Relaxed structures: In0.125Al0.3125Ga0.5625As/ZnSe0.8125Te0.1875 on Ge(110)

Each layer is strained to the substrate's lattice, and an alloy is one quasirandom cell.

A superlattice of the two layers (Al10As32Ga18In4Se26Te6Zn32), relaxed in r2SCAN:
128
Lattice="7.9903 0 0 0 11.3 0 0 0 32.6439" pbc="T T T"
As 6.003 10.002 0.896
As 2.086 4.112 1.013
Ga 3.977 0.005 1.093
Al 0.017 0.053 1.059
As 5.895 4.162 1.083
In 0.017 5.61 1.078
Ga 3.963 5.593 1.12
As 1.984 9.919 1.083
As 3.999 1.446 3.093
As 7.985 1.464 3.076
Al 2.009 2.855 3.098
Al 5.98 2.871 3.132
As 3.91 7.049 3.079
Ga 2.018 8.575 3.124
In 5.976 8.6 3.066
As 0.091 7.126 3.16
Ga 0.019 0.088 5.126
Ga 3.981 0.088 5.131
As 1.995 4.267 5.119
As 5.997 4.294 5.133
Al 0.015 5.704 5.123
Ga 3.981 5.692 5.121
As 2.013 9.963 5.137
As 5.984 10.039 5.207
As 0.012 1.49 7.139
As 3.989 1.472 7.133
Ga 2.013 2.871 7.127
Al 5.982 2.877 7.135
As 3.994 7.115 7.133
As 0 7.197 7.051
Ga 2.015 8.563 7.142
Ga 5.975 8.565 7.133
Ga 3.979 5.684 9.139
As 6 10.021 9.086
Al 0.022 0.088 9.15
Ga 3.982 0.081 9.156
As 2.085 4.18 9.171
As 5.902 4.202 9.178
In 0.011 5.706 9.169
As 2 9.943 9.175
As 4.002 1.429 11.221
As 0.003 1.463 11.189
Al 2.02 2.85 11.224
Al 5.98 2.858 11.214
As 3.911 7.031 11.18
Ga 2.03 8.565 11.212
In 5.975 8.577 11.236
As 0.102 7.121 11.324
Ga 0.026 0.109 13.246
As 1.999 4.261 13.246
As 6.001 4.293 13.208
Ga 3.985 5.69 13.222
As 2.013 9.973 13.222
Ga 3.986 0.107 13.282
Al 0.019 5.696 13.278
As 5.997 10.051 13.361
Ga 2 8.464 15.138
Ga 2.003 2.809 15.207
Al 5.998 2.856 15.188
As 4.001 7.086 15.231
Ga 5.998 8.479 15.206
As 4.008 1.465 15.296
As 7.989 1.456 15.276
As 0.002 7.089 15.274
Se 5.997 4.205 17.211
Zn 0.02 5.655 17.205
Zn 3.982 5.654 17.177
Se 2.004 9.834 17.208
Zn 0.012 11.293 17.199
Zn 3.991 11.294 17.21
Se 2 4.202 17.266
Se 5.994 9.835 17.28
Zn 5.993 2.716 19.167
Zn 5.992 8.333 19.214
Zn 2.001 8.368 19.161
Se 0.024 1.368 19.254
Se 3.971 1.371 19.259
Zn 1.997 2.812 19.293
Se 0.019 6.957 19.275
Se 3.979 6.951 19.259
Te 5.991 4.157 21.326
Te 1.996 9.814 21.322
Te 5.989 9.816 21.34
Zn 3.992 0.126 21.356
Zn 7.987 0.126 21.356
Se 1.996 4.167 21.354
Zn 0.084 5.674 21.359
Zn 3.909 5.675 21.354
Zn 1.992 2.805 23.41
Se 0.008 6.967 23.441
Se 0.015 1.367 23.461
Se 3.97 1.369 23.454
Zn 5.987 2.728 23.49
Se 3.975 6.96 23.45
Zn 1.994 8.379 23.485
Zn 5.984 8.355 23.48
Se 1.991 4.161 25.44
Se 5.988 4.169 25.444
Zn 0.003 5.552 25.431
Se 1.995 9.815 25.446
Se 5.987 9.823 25.432
Zn 3.977 11.231 25.448
Zn 3.98 5.552 25.454
Zn 0.01 11.229 25.46
Se 3.971 1.382 27.434
Zn 5.991 2.738 27.405
Se 0.007 6.959 27.425
Zn 5.983 8.344 27.372
Zn 1.995 8.366 27.397
Se 0.015 1.369 27.461
Zn 1.989 2.813 27.476
Se 3.976 6.95 27.465
Zn 3.991 0.106 29.512
Se 1.994 4.169 29.535
Zn 0.082 5.676 29.512
Te 5.98 9.802 29.503
Zn 7.985 0.094 29.553
Te 5.994 4.152 29.578
Zn 3.911 5.668 29.572
Te 2.002 9.799 29.559
Se 0.017 7.072 31.537
Se 3.968 1.355 31.622
Zn 2.028 2.851 31.625
Se 0.024 1.402 31.653
Se 3.973 6.975 31.688
Zn 5.964 8.438 31.714
Zn 5.959 2.768 31.784
Zn 2.02 8.473 31.811
